Orthorhombic NaScSeTe from first principles

NaScSeTe was modelled from NaInSeTe (I212121; itself a constructed crystal) by replacing In by Sc.

The geometry is from PBEsol (our DFT code, 420 eV cutoff) under symmetry constraints. Single-point runs followed with the hybrid HSE06 (VASP), SCAN+rVV10 (VASP) and the hybrid MN12-SX (VASP).

Computing times, on virtual CPUs of a shared Intel Xeon server
Method | k-points | One run
PBEsol (our DFT code) | 5×5×5 | 2.4 min on 1 CPU
SCAN+rVV10 (VASP) | 5×5×5 | not given
HSE06 (VASP) | 3×3×3 | not given
MN12-SX (VASP) | 3×3×3 | not given
HSE06+BSE (VASP) | 5×5×5 | not given
One run is the wall time to compute the 8-atom cell from scratch, at fixed geometry with those k-points, plus any analysis of its bands, orbitals and charges, which differs between methods. The time of a method with +BSE in its name includes its semilocal bands and screening, but not the run whose gap it borrows.

The cell's proportions changed by 23% as it relaxed. Spin-orbit coupling is left out of the properties listed below, though the crystal holds Te. SCAN+rVV10 is the meta-GGA SCAN with nonlocal correlation for dispersion forces. SCAN+rVV10 typically makes a semiconductor's gap 0.8 eV too narrow. MN12-SX is a screened hybrid meta-GGA of the Minnesota family, fitted to molecules and solids.

Property | Method and value
Band gap (eV) | PBEsol gives 1.90, HSE06 gives 2.80, SCAN+rVV10 gives 2.24, MN12-SX gives 2.89
Formation energy (eV/atom) | PBEsol gives −1.143
Volume per atom (Å³) | PBEsol gives 30.56
Mean static permittivity | PBEsol gives 11.7
Harmonic-mean electron mass (m_e) | PBEsol gives 1.646
Harmonic-mean hole mass (m_e) | PBEsol gives 0.66
Mean electronic permittivity | PBEsol gives 6.13
Highest TO phonon at Γ (cm⁻¹) | PBEsol gives 301

In PBEsol the gap is indirect; the valence edge is mainly Te p; the conduction edge is mainly Sc d. r2SCAN in our DFT code has no result, as it relaxes the crystal to another structure. The machine-learned potential SevenNet-0 has no result, as it relaxes the crystal to another structure. Excitons were added by the Bethe-Salpeter equation (HSE06+BSE, in VASP), on r2SCAN bands moved rigidly to the gap of HSE06. In tests, such excitons' binding energies lay 10 to 90% above those of published calculations. The ions are held still. In a polar crystal their screening weakens the real binding, at times severalfold if it is well under 1 eV. HSE06's gap is often 1 to 3 eV too narrow in a wide-gap crystal, and about 1 eV in a thin film, which puts the excitons too low by as much, and an index up to 15% too high. In HSE06+BSE, the lowest direct exciton's binding energy is 0.46 eV and the lowest bright exciton's energy is 2.52 eV. The binding energy counts from the smallest direct gap, and that exciton is bright.

At 0 K, PBEsol finds it unstable against strain.

The crystal is orthorhombic, I212121 (No. 24), with a = 7.186 Å, b = 7.319 Å, c = 9.297 Å. Its sites are Na 4c (0, 1/4, 0.422); Se 4b (1/4, 0.456, 0); Sc 4c (0, 1/4, 0.895); Te 4a (0.277, 0, 1/4). Na has 2 Se at 2.89 and 2 Te at 3.14 Å; Sc has 2 Se at 2.54 and 2 Te at 2.78 Å.